Relaxed structures from a DFT study of Ge on Sb's site at the intrinsic stacking fault on (111) in AlSb (F-43m)

They can include metastable forms, forms that only their symmetry keeps from distorting, and reference structures, such as a clean host or a free molecule. Many lattices were held, and may come from another functional. Learned potentials proposed many of the starting structures, and made any amorphous part.

A periodic cell with the fault and a point defect at one site (96 Al, 1 Ge and 95 Sb atoms, charge -1), relaxed in r2SCAN:
192
Lattice="13.1117 -7.5701 0 0 15.1401 0 0 0 28.5801" pbc="T T T"
Sb 6.558 -3.787 2.665
Sb 10.927 -3.786 2.665
Sb 0 0 2.664
Sb 4.37 0 2.665
Sb 8.741 0 2.662
Sb 2.185 3.784 2.665
Sb 6.553 3.783 2.666
Sb 10.927 3.785 2.665
Sb 0 7.573 2.666
Sb 4.371 7.57 2.662
Sb 8.742 7.57 2.665
Sb 2.185 11.355 2.665
Al 8.744 -5.048 3.567
Al 2.185 -1.262 3.564
Al 6.556 -1.262 3.561
Al 10.927 -1.262 3.561
Al 0 2.522 3.564
Al 4.368 2.522 3.567
Al 8.741 2.523 3.561
Al 2.185 6.308 3.561
Al 6.556 6.308 3.561
Al 10.927 6.309 3.564
Al 0 10.096 3.567
Al 4.371 10.093 3.561
Sb 8.749 -5.051 6.242
Sb 2.183 -1.261 6.237
Sb 6.556 -1.263 6.235
Sb 10.927 -1.261 6.235
Sb 0 2.52 6.237
Sb 4.364 2.519 6.242
Sb 8.74 2.524 6.235
Sb 2.184 6.309 6.235
Sb 6.556 6.307 6.235
Sb 10.929 6.31 6.237
Sb 0 10.101 6.242
Sb 4.372 10.093 6.235
Al 4.369 -2.523 7.133
Al 8.742 -2.525 7.132
Al 6.554 1.261 7.132
Al 10.927 1.263 7.132
Al 0 5.044 7.133
Al 4.37 5.045 7.132
Al 8.744 5.048 7.133
Al 2.185 8.833 7.132
Al 6.558 8.831 7.132
Al 10.934 -6.313 7.154
Al 2.179 1.257 7.154
Al 0 12.625 7.154
Sb 10.96 -6.328 9.822
Sb 4.367 -2.522 9.803
Sb 8.747 -2.526 9.804
Sb 2.153 1.243 9.822
Sb 6.551 1.258 9.804
Sb 10.926 1.267 9.804
Sb 0 5.042 9.803
Sb 4.365 5.044 9.804
Sb 8.746 5.049 9.803
Sb 2.186 8.837 9.804
Sb 6.561 8.828 9.803
Sb 0 12.654 9.822
Al 6.555 -3.785 10.695
Al 10.929 -3.801 10.707
Al 4.357 0.006 10.707
Al 8.741 0 10.699
Al 2.184 3.769 10.707
Al 6.558 3.786 10.695
Al 10.939 3.794 10.707
Al 0 7.568 10.695
Al 4.371 7.57 10.699
Al 8.756 7.576 10.707
Al 2.174 11.364 10.707
Al 0.001 0 10.898
Sb 6.558 -3.786 13.38
Sb 10.935 -3.828 13.39
Ge 0.001 -0.001 13.382
Sb 4.331 0.013 13.39
Sb 8.741 0 13.384
Sb 2.178 3.743 13.39
Sb 6.554 3.784 13.38
Sb 10.959 3.812 13.39
Sb 0 7.571 13.38
Sb 4.371 7.57 13.384
Sb 8.782 7.584 13.39
Sb 2.154 11.382 13.39
Al 11.092 -6.405 14.21
Al 2.021 1.166 14.211
Al 0 12.806 14.21
Al 4.363 -2.519 14.254
Al 8.759 -2.538 14.265
Al 6.535 1.253 14.265
Al 10.929 1.283 14.265
Al 0 5.037 14.254
Al 4.353 5.033 14.265
Al 8.749 5.051 14.254
Al 6.577 8.823 14.265
Al 2.182 8.853 14.265
Sb 10.941 -6.317 16.923
Sb 2.173 1.254 16.923
Sb 0.001 12.632 16.923
Sb 4.371 -2.523 16.95
Sb 8.747 -2.527 16.957
Sb 6.552 1.259 16.957
Sb 10.928 1.266 16.957
Sb 0.001 5.045 16.95
Sb 4.367 5.044 16.957
Sb 8.743 5.047 16.95
Sb 2.186 8.837 16.957
Sb 6.562 8.83 16.957
Al 6.555 -3.784 17.843
Al 10.932 -3.804 17.835
Al 4.354 0.005 17.835
Al 8.742 0 17.844
Al 2.182 3.767 17.835
Al 6.559 3.786 17.844
Al 10.941 3.798 17.835
Al 0.001 7.568 17.843
Al 4.372 7.57 17.844
Al 8.761 7.575 17.835
Al 2.173 11.368 17.835
Al 0.001 0 17.855
Sb 6.557 -3.785 20.525
Sb 10.929 -3.788 20.519
Sb 0 0 20.534
Sb 4.368 -0.001 20.52
Sb 8.742 0 20.525
Sb 2.184 3.782 20.52
Sb 6.556 3.785 20.525
Sb 10.928 3.788 20.519
Sb 0.001 7.57 20.525
Sb 4.371 7.57 20.525
Sb 8.745 7.569 20.519
Sb 2.184 11.358 20.52
Al 8.744 -5.048 21.414
Al 2.185 -1.261 21.42
Al 6.553 -1.26 21.414
Al 10.928 -1.265 21.414
Al 0.001 2.522 21.42
Al 4.369 2.522 21.414
Al 8.744 2.525 21.414
Al 2.186 6.305 21.414
Al 6.56 6.309 21.414
Al 10.928 6.309 21.42
Al 0.001 10.096 21.414
Al 4.369 10.096 21.414
Sb 8.742 -5.047 24.095
Sb 2.187 -1.263 24.101
Sb 6.555 -1.262 24.096
Sb 10.927 -1.263 24.096
Sb 0 2.524 24.101
Sb 4.371 2.523 24.096
Sb 8.742 2.524 24.096
Sb 2.185 6.307 24.096
Sb 6.557 6.308 24.096
Sb 10.925 6.307 24.101
Sb 0 10.093 24.096
Sb 4.37 10.094 24.096
Al 10.926 -6.308 24.993
Al 4.372 -2.524 24.995
Al 8.742 -2.524 24.99
Al 2.186 1.262 24.993
Al 6.556 1.262 24.99
Al 10.927 1.261 24.99
Al 0.001 5.047 24.995
Al 4.371 5.046 24.99
Al 8.741 5.046 24.994
Al 2.186 8.831 24.99
Al 6.556 8.832 24.99
Al 0 12.616 24.993
Sb 10.926 -6.309 27.671
Sb 4.372 -2.524 27.673
Sb 8.741 -2.524 27.67
Sb 2.186 1.261 27.672
Sb 6.556 1.261 27.67
Sb 10.927 1.262 27.67
Sb 0 5.048 27.673
Sb 4.371 5.046 27.67
Sb 8.74 5.046 27.673
Sb 2.185 8.832 27.67
Sb 6.556 8.831 27.67
Sb 0 12.616 27.671
Al 6.558 -3.786 28.569
Al 10.926 -3.785 28.568
Al 0 0 28.568
Al 4.371 0 28.568
Al 8.741 0 28.566
Al 2.186 3.785 28.568
Al 6.555 3.784 28.569
Al 10.927 3.785 28.568
Al 0 7.571 28.569
Al 4.371 7.57 28.566
Al 8.741 7.57 28.568
Al 2.186 11.355 28.568

A periodic cell with the fault and a point defect at one site (96 Al, 1 Ge and 95 Sb atoms, charge -1), relaxed in r2SCAN:
192
Lattice="13.1117 -7.5701 0 0 15.1401 0 0 0 28.5801" pbc="T T T"
Sb 6.556 -3.785 2.659
Sb 10.926 -3.785 2.657
Sb 0 0 2.659
Sb 4.371 0 2.659
Sb 8.742 0 2.659
Sb 2.186 3.785 2.659
Sb 6.557 3.785 2.657
Sb 10.926 3.785 2.659
Sb 0 7.57 2.659
Sb 4.371 7.57 2.659
Sb 8.741 7.57 2.659
Sb 2.186 11.355 2.657
Al 8.742 -5.047 3.556
Al 2.186 -1.262 3.555
Al 6.556 -1.262 3.556
Al 10.927 -1.262 3.556
Al 0 2.524 3.555
Al 4.371 2.524 3.555
Al 8.741 2.523 3.556
Al 2.186 6.308 3.556
Al 6.556 6.308 3.556
Al 10.927 6.308 3.556
Al 0 10.094 3.556
Al 4.371 10.094 3.556
Sb 8.743 -5.048 6.233
Sb 2.185 -1.262 6.231
Sb 6.556 -1.262 6.232
Sb 10.928 -1.263 6.233
Sb 0 2.523 6.231
Sb 4.371 2.523 6.231
Sb 8.74 2.522 6.233
Sb 2.185 6.308 6.232
Sb 6.555 6.307 6.233
Sb 10.927 6.308 6.232
Sb 0 10.095 6.233
Sb 4.371 10.095 6.233
Al 10.928 -6.309 7.133
Al 4.37 -2.522 7.133
Al 8.741 -2.523 7.13
Al 2.186 1.262 7.13
Al 6.554 1.261 7.133
Al 10.927 1.262 7.129
Al 0.002 5.045 7.133
Al 4.369 5.045 7.133
Al 8.741 5.047 7.13
Al 2.185 8.832 7.13
Al 6.556 8.832 7.129
Al 0.001 12.618 7.133
Sb 10.932 -6.31 9.806
Sb 4.369 -2.518 9.807
Sb 8.741 -2.524 9.803
Sb 2.185 1.262 9.8
Sb 6.55 1.26 9.807
Sb 10.926 1.261 9.803
Sb 0.004 5.043 9.807
Sb 4.366 5.043 9.807
Sb 8.741 5.046 9.803
Sb 2.185 8.832 9.803
Sb 6.556 8.832 9.803
Sb 0.001 12.622 9.806
Al 6.554 -3.784 10.706
Al 10.927 -3.786 10.707
Al 0.008 0.004 10.726
Al 4.363 0.004 10.726
Al 8.739 0.001 10.705
Al 2.185 3.777 10.726
Al 6.555 3.785 10.708
Al 10.929 3.786 10.705
Al 0 7.568 10.706
Al 4.371 7.568 10.706
Al 8.744 7.571 10.705
Al 2.185 11.356 10.707
Sb 6.551 -3.782 13.389
Sb 10.93 -3.788 13.389
Sb 0.032 0.018 13.405
Sb 4.338 0.018 13.406
Sb 8.736 0.002 13.389
Sb 2.185 3.748 13.406
Sb 6.551 3.782 13.389
Sb 10.93 3.787 13.389
Sb 0 7.564 13.389
Sb 4.37 7.565 13.389
Sb 8.745 7.572 13.389
Sb 2.185 11.36 13.389
Al 10.94 -6.315 14.293
Al 4.368 -2.508 14.294
Al 8.743 -2.525 14.284
Al 6.542 1.255 14.294
Al 10.926 1.261 14.286
Al 0.012 5.037 14.294
Al 4.358 5.038 14.294
Al 8.739 5.045 14.284
Al 2.185 8.834 14.284
Al 6.555 8.831 14.286
Al 0.001 12.632 14.293
Al 2.185 1.261 14.482
Sb 10.967 -6.322 16.976
Sb 4.362 -2.481 16.977
Sb 8.74 -2.522 16.97
Sb 6.515 1.248 16.977
Ge 2.185 1.262 16.967
Sb 10.927 1.262 16.971
Sb 0.032 5.018 16.977
Sb 4.339 5.018 16.977
Sb 8.742 5.047 16.97
Sb 2.186 8.831 16.97
Sb 6.556 8.832 16.971
Sb 0.009 12.659 16.977
Al 6.538 -3.771 17.847
Al 10.936 -3.79 17.839
Al 8.721 0.01 17.847
Al 0.166 0.096 17.789
Al 4.205 0.096 17.79
Al 2.186 3.594 17.79
Al 6.547 3.78 17.839
Al 10.946 3.799 17.847
Al 0.003 7.548 17.847
Al 4.369 7.548 17.847
Al 8.763 7.58 17.847
Al 2.186 11.366 17.839
Sb 6.555 -3.782 20.527
Sb 10.934 -3.789 20.523
Sb 0.009 0.005 20.488
Sb 4.361 0.005 20.489
Sb 8.739 0 20.527
Sb 2.185 3.774 20.489
Sb 6.548 3.781 20.523
Sb 10.927 3.787 20.526
Sb 0.002 7.568 20.526
Sb 4.369 7.568 20.527
Sb 8.744 7.57 20.526
Sb 2.185 11.364 20.523
Al 8.745 -5.044 21.41
Al 6.537 -1.25 21.399
Al 10.926 -1.266 21.41
Al 2.185 -1.244 21.408
Al 0.015 2.515 21.408
Al 4.356 2.515 21.408
Al 8.738 2.526 21.41
Al 2.186 6.287 21.399
Al 6.557 6.304 21.41
Al 10.946 6.319 21.398
Al 0.004 10.095 21.41
Al 4.367 10.095 21.41
Sb 8.742 -5.046 24.093
Sb 2.185 -1.261 24.092
Sb 6.553 -1.26 24.085
Sb 10.927 -1.262 24.093
Sb 0.001 2.523 24.092
Sb 4.37 2.523 24.092
Sb 8.741 2.524 24.093
Sb 2.186 6.304 24.085
Sb 6.556 6.308 24.093
Sb 10.93 6.311 24.084
Sb 0.001 10.094 24.092
Sb 4.37 10.094 24.093
Al 10.929 -6.308 24.983
Al 4.37 -2.521 24.983
Al 8.738 -2.521 24.981
Al 2.186 1.262 24.986
Al 6.554 1.262 24.983
Al 10.927 1.262 24.983
Al 0.002 5.045 24.983
Al 4.37 5.045 24.983
Al 8.746 5.049 24.981
Al 2.186 8.828 24.98
Al 6.556 8.832 24.983
Al 0.001 12.619 24.983
Sb 10.927 -6.309 27.665
Sb 4.371 -2.523 27.665
Sb 8.74 -2.523 27.663
Sb 2.186 1.262 27.667
Sb 6.557 1.262 27.665
Sb 10.927 1.262 27.665
Sb 0 5.047 27.665
Sb 4.371 5.047 27.665
Sb 8.743 5.047 27.663
Sb 2.185 8.83 27.663
Sb 6.556 8.832 27.665
Sb 0 12.617 27.665
Al 6.556 -3.785 28.56
Al 10.926 -3.784 28.558
Al 0 0 28.56
Al 4.371 0 28.56
Al 8.742 0 28.56
Al 2.186 3.785 28.56
Al 6.557 3.786 28.558
Al 10.927 3.785 28.56
Al 0.001 7.57 28.56
Al 4.371 7.57 28.56
Al 8.742 7.57 28.56
Al 2.186 11.354 28.557

A periodic cell with the fault and a point defect at one site (96 Al, 1 Ge and 95 Sb atoms, charge -1), relaxed in r2SCAN:
192
Lattice="13.1117 -7.5701 0 0 15.1401 0 0 0 28.5801" pbc="T T T"
Al 10.93 -3.786 -0.001
Al 6.555 3.784 0
Al 2.187 11.359 -0.001
Sb 6.557 -3.784 2.667
Sb 10.935 -3.789 2.674
Sb 0.004 0.002 2.67
Sb 4.369 0.002 2.67
Sb 8.742 0 2.667
Sb 2.186 3.782 2.67
Sb 6.55 3.781 2.675
Sb 10.927 3.786 2.667
Sb 0.002 7.57 2.667
Sb 4.371 7.57 2.667
Sb 8.743 7.57 2.667
Sb 2.186 11.364 2.674
Al 8.743 -5.046 3.564
Al 2.187 -1.253 3.587
Al 6.554 -1.259 3.566
Al 10.928 -1.262 3.564
Al 0.008 2.52 3.587
Al 4.365 2.52 3.587
Al 8.741 2.524 3.564
Al 2.187 6.305 3.566
Al 6.557 6.308 3.564
Al 10.931 6.31 3.566
Al 0.002 10.095 3.564
Al 4.371 10.095 3.564
Sb 8.745 -5.047 6.236
Sb 6.547 -1.257 6.238
Sb 10.929 -1.264 6.236
Sb 8.739 2.523 6.236
Sb 2.186 6.298 6.238
Sb 6.554 6.306 6.236
Sb 10.936 6.313 6.238
Sb 0.001 10.096 6.236
Sb 4.37 10.096 6.236
Sb 2.186 -1.224 6.257
Sb 0.033 2.504 6.256
Sb 4.338 2.504 6.257
Al 10.94 -6.297 7.133
Al 8.735 -2.519 7.12
Al 13.109 -2.54 7.133
Al 6.543 1.273 7.133
Al 10.927 1.262 7.124
Al 4.375 5.03 7.133
Al 8.748 5.05 7.12
Al 2.186 8.824 7.12
Al 6.556 8.832 7.124
Al 0.017 12.622 7.133
Al 4.355 12.622 7.133
Al 2.186 1.262 7.325
Sb 10.966 -6.323 9.804
Sb 4.362 -2.482 9.804
Sb 8.74 -2.523 9.794
Sb 6.515 1.247 9.804
Ge 2.184 1.261 9.796
Sb 10.926 1.261 9.799
Sb 0.032 5.018 9.804
Sb 4.338 5.018 9.804
Sb 8.742 5.047 9.794
Sb 2.185 8.83 9.794
Sb 6.555 8.831 9.799
Sb 0.008 12.658 9.804
Al 0.164 0.095 10.621
Al 4.205 0.095 10.621
Al 2.185 3.594 10.621
Al 6.538 -3.771 10.677
Al 10.935 -3.79 10.668
Al 8.72 0.008 10.677
Al 6.547 3.78 10.668
Al 10.943 3.798 10.677
Al 0.003 7.548 10.677
Al 4.367 7.548 10.677
Al 8.761 7.578 10.677
Al 2.185 11.365 10.668
Sb 0.012 0.007 13.336
Sb 4.356 0.007 13.335
Sb 2.184 3.769 13.335
Sb 6.551 -3.782 13.369
Sb 10.927 -3.786 13.364
Sb 8.736 0.002 13.37
Sb 6.554 3.784 13.364
Sb 10.929 3.787 13.37
Sb 0 7.564 13.37
Sb 4.369 7.565 13.37
Sb 8.744 7.572 13.37
Sb 2.184 11.356 13.364
Al 10.943 -6.315 14.254
Al 4.365 -2.505 14.254
Al 8.742 -2.525 14.262
Al 2.184 1.261 14.274
Al 6.537 1.255 14.254
Al 10.926 1.261 14.263
Al 0.013 5.033 14.254
Al 4.355 5.033 14.254
Al 8.738 5.045 14.262
Al 2.184 8.833 14.262
Al 6.555 8.832 14.263
Al 0.003 12.634 14.254
Sb 10.929 -6.31 16.95
Sb 4.37 -2.52 16.95
Sb 8.742 -2.524 16.955
Sb 2.185 1.262 16.966
Sb 6.552 1.26 16.95
Sb 10.926 1.262 16.956
Sb 0.002 5.045 16.95
Sb 4.368 5.045 16.95
Sb 8.74 5.046 16.955
Sb 2.185 8.833 16.955
Sb 6.555 8.832 16.956
Sb 0 12.62 16.95
Al 6.554 -3.783 17.848
Al 10.929 -3.786 17.847
Al 8.738 0.001 17.848
Al 6.553 3.784 17.847
Al 10.928 3.787 17.848
Al 0 7.567 17.848
Al 4.37 7.567 17.848
Al 8.744 7.571 17.848
Al 2.185 11.358 17.847
Al 0 0 17.854
Al 4.37 0.001 17.854
Al 2.185 3.784 17.854
Sb 6.556 -3.784 20.529
Sb 10.927 -3.785 20.528
Sb -0.001 0 20.534
Sb 4.372 0 20.534
Sb 8.741 0 20.529
Sb 2.185 3.787 20.534
Sb 6.555 3.785 20.528
Sb 10.926 3.786 20.529
Sb 0 7.57 20.529
Sb 4.37 7.57 20.529
Sb 8.741 7.57 20.529
Sb 2.185 11.356 20.528
Al 8.741 -5.046 21.423
Al 2.185 -1.262 21.426
Al 6.557 -1.262 21.427
Al 10.926 -1.262 21.423
Al 0 2.524 21.426
Al 4.371 2.524 21.426
Al 8.741 2.524 21.423
Al 2.185 6.31 21.427
Al 6.556 6.308 21.423
Al 10.926 6.308 21.427
Al 0 10.094 21.423
Al 4.37 10.094 21.423
Sb 8.742 -5.046 24.102
Sb 2.186 -1.261 24.104
Sb 6.558 -1.262 24.106
Sb 10.927 -1.261 24.102
Sb 0 2.524 24.104
Sb 4.371 2.524 24.104
Sb 8.741 2.524 24.102
Sb 2.186 6.31 24.106
Sb 6.556 6.309 24.102
Sb 10.926 6.308 24.106
Sb 0.001 10.094 24.102
Sb 4.371 10.094 24.102
Al 10.927 -6.308 25.001
Al 4.371 -2.523 25.001
Al 8.743 -2.524 25.002
Al 2.186 1.262 25
Al 6.557 1.262 25.001
Al 10.927 1.262 24.999
Al 0.001 5.047 25.001
Al 4.371 5.048 25.001
Al 8.741 5.047 25.001
Al 2.186 8.834 25.002
Al 6.557 8.832 24.999
Al 0.001 12.617 25.001
Sb 10.928 -6.308 27.677
Sb 4.372 -2.522 27.677
Sb 8.745 -2.524 27.678
Sb 2.186 1.262 27.676
Sb 6.556 1.262 27.677
Sb 10.928 1.262 27.675
Sb 0.002 5.047 27.677
Sb 4.371 5.047 27.677
Sb 8.74 5.046 27.678
Sb 2.186 8.835 27.678
Sb 6.557 8.832 27.675
Sb 0.001 12.618 27.677
Al 6.557 -3.784 28.574
Al 0.002 0.001 28.577
Al 4.371 0.001 28.577
Al 8.742 0 28.573
Al 2.187 3.785 28.577
Al 10.927 3.786 28.573
Al 0.002 7.571 28.574
Al 4.371 7.571 28.573
Al 8.742 7.57 28.573

A periodic cell with the fault and a point defect at one site (96 Al, 1 Ge and 95 Sb atoms, charge -1), relaxed in r2SCAN:
192
Lattice="13.1117 -7.5701 0 0 15.1401 0 0 0 28.5801" pbc="T T T"
Al 10.923 -3.801 -0.002
Al 4.358 0.013 -0.002
Al 2.189 3.769 -0.002
Al 10.943 3.791 -0.002
Al 8.754 7.583 -0.002
Al 2.169 11.361 -0.002
Al 0 0.001 0.187
Sb 6.554 -3.784 2.662
Sb 10.958 -3.812 2.67
Ge 0.001 0 2.659
Sb 4.331 -0.012 2.67
Sb 8.741 0.001 2.664
Sb 2.154 3.757 2.67
Sb 6.557 3.787 2.662
Sb 10.935 3.827 2.67
Sb 0 7.569 2.662
Sb 4.37 7.571 2.664
Sb 8.781 7.558 2.67
Sb 2.177 11.397 2.67
Al 8.75 -5.051 3.529
Al 6.536 -1.252 3.537
Al 10.929 -1.283 3.536
Al 2.022 -1.166 3.478
Al 0 2.335 3.478
Al 4.362 2.519 3.529
Al 8.76 2.537 3.536
Al 2.183 6.287 3.537
Al 6.576 6.318 3.537
Al 11.09 6.404 3.478
Al 0 10.104 3.529
Al 4.353 10.107 3.537
Sb 8.748 -5.05 6.215
Sb 2.177 -1.256 6.179
Sb 6.553 -1.261 6.218
Sb 10.928 -1.264 6.218
Sb 0 2.514 6.179
Sb 4.364 2.52 6.215
Sb 8.743 2.527 6.218
Sb 2.183 6.306 6.218
Sb 6.559 6.309 6.218
Sb 10.935 6.314 6.179
Sb 0 10.102 6.215
Sb 4.369 10.097 6.218
Al 10.942 -6.316 7.099
Al 4.352 -2.512 7.091
Al 8.74 -2.526 7.101
Al 2.171 1.254 7.099
Al 6.554 1.265 7.101
Al 10.93 1.263 7.101
Al 0 5.026 7.091
Al 4.372 5.044 7.101
Al 8.76 5.058 7.091
Al 2.182 8.833 7.101
Al 6.559 8.835 7.101
Al 0 12.635 7.099
Sb 10.927 -6.308 9.782
Sb 4.366 -2.52 9.776
Sb 8.741 -2.523 9.783
Sb 2.185 1.262 9.782
Sb 6.555 1.263 9.783
Sb 10.927 1.263 9.783
Sb 0 5.043 9.776
Sb 4.371 5.047 9.783
Sb 8.745 5.05 9.776
Sb 2.184 8.833 9.783
Sb 6.556 8.833 9.783
Sb 0 12.618 9.782
Al 6.552 -3.782 10.678
Al 10.927 -3.786 10.681
Al 0 0.001 10.683
Al 4.369 0.001 10.68
Al 8.741 0.001 10.68
Al 2.185 3.784 10.681
Al 6.56 3.788 10.677
Al 10.928 3.788 10.681
Al 0 7.566 10.677
Al 4.371 7.571 10.68
Al 8.743 7.571 10.68
Al 2.184 11.358 10.681
Sb 6.554 -3.784 13.371
Sb 10.926 -3.784 13.373
Sb 0 0.001 13.375
Sb 4.371 0.001 13.373
Sb 8.741 0.001 13.372
Sb 2.185 3.786 13.373
Sb 6.557 3.787 13.371
Sb 10.926 3.786 13.373
Sb 0 7.569 13.371
Sb 4.37 7.571 13.372
Sb 8.741 7.571 13.373
Sb 2.185 11.356 13.373
Al 10.926 -6.308 14.277
Al 4.37 -2.523 14.277
Al 8.74 -2.523 14.275
Al 2.185 1.262 14.277
Al 6.556 1.263 14.275
Al 10.927 1.262 14.275
Al 0 5.047 14.277
Al 4.371 5.047 14.275
Al 8.741 5.048 14.277
Al 2.184 8.832 14.275
Al 6.555 8.833 14.275
Al 0 12.617 14.277
Sb 10.927 -6.307 16.966
Sb 4.371 -2.523 16.967
Sb 8.741 -2.522 16.965
Sb 2.186 1.263 16.966
Sb 6.556 1.263 16.965
Sb 10.927 1.263 16.965
Sb 0 5.048 16.967
Sb 4.371 5.048 16.965
Sb 8.741 5.048 16.967
Sb 2.185 8.833 16.965
Sb 6.556 8.833 16.965
Sb 0 12.618 16.966
Al 6.557 -3.784 17.866
Al 10.927 -3.784 17.865
Al 0 0.001 17.865
Al 4.371 0.001 17.866
Al 8.742 0.001 17.864
Al 2.186 3.786 17.865
Al 6.556 3.786 17.866
Al 10.927 3.786 17.866
Al 0 7.572 17.866
Al 4.371 7.571 17.864
Al 8.742 7.571 17.866
Al 2.185 11.356 17.866
Sb 6.558 -3.785 20.542
Sb 10.927 -3.785 20.541
Sb 0 0.001 20.541
Sb 4.37 0.001 20.541
Sb 8.741 0.001 20.54
Sb 2.185 3.786 20.541
Sb 6.554 3.785 20.542
Sb 10.927 3.787 20.541
Sb 0 7.573 20.542
Sb 4.371 7.571 20.54
Sb 8.742 7.571 20.541
Sb 2.185 11.357 20.541
Al 8.743 -5.047 21.443
Al 2.185 -1.26 21.44
Al 6.556 -1.261 21.438
Al 10.927 -1.261 21.438
Al 0 2.524 21.44
Al 4.369 2.523 21.443
Al 8.741 2.525 21.438
Al 2.185 6.309 21.438
Al 6.556 6.309 21.438
Al 10.927 6.31 21.44
Al 0 10.097 21.443
Al 4.371 10.095 21.438
Sb 8.747 -5.049 24.118
Sb 2.182 -1.259 24.114
Sb 6.555 -1.261 24.112
Sb 10.927 -1.261 24.112
Sb 0 2.521 24.114
Sb 4.364 2.52 24.118
Sb 8.741 2.525 24.112
Sb 2.184 6.309 24.112
Sb 6.557 6.309 24.112
Sb 10.929 6.311 24.114
Sb 0 10.102 24.118
Sb 4.37 10.095 24.112
Al 10.932 -6.311 25.03
Al 4.368 -2.521 25.012
Al 8.741 -2.523 25.009
Al 2.179 1.259 25.029
Al 6.555 1.263 25.008
Al 10.928 1.263 25.008
Al 0 5.044 25.012
Al 4.371 5.046 25.009
Al 8.744 5.049 25.012
Al 2.184 8.833 25.009
Al 6.557 8.833 25.009
Al 0 12.625 25.029
Sb 10.959 -6.327 27.7
Sb 4.361 -2.517 27.684
Sb 8.743 -2.525 27.681
Sb 2.153 1.244 27.699
Sb 6.553 1.262 27.681
Sb 10.928 1.265 27.681
Sb 0 5.037 27.683
Sb 4.369 5.045 27.681
Sb 8.75 5.053 27.684
Sb 2.184 8.835 27.681
Sb 6.558 8.832 27.681
Sb 0 12.655 27.699
Al 6.549 -3.78 28.567
Al 8.742 0.001 28.569
Al 6.563 3.79 28.567
Al 0 7.563 28.567
Al 4.371 7.571 28.569
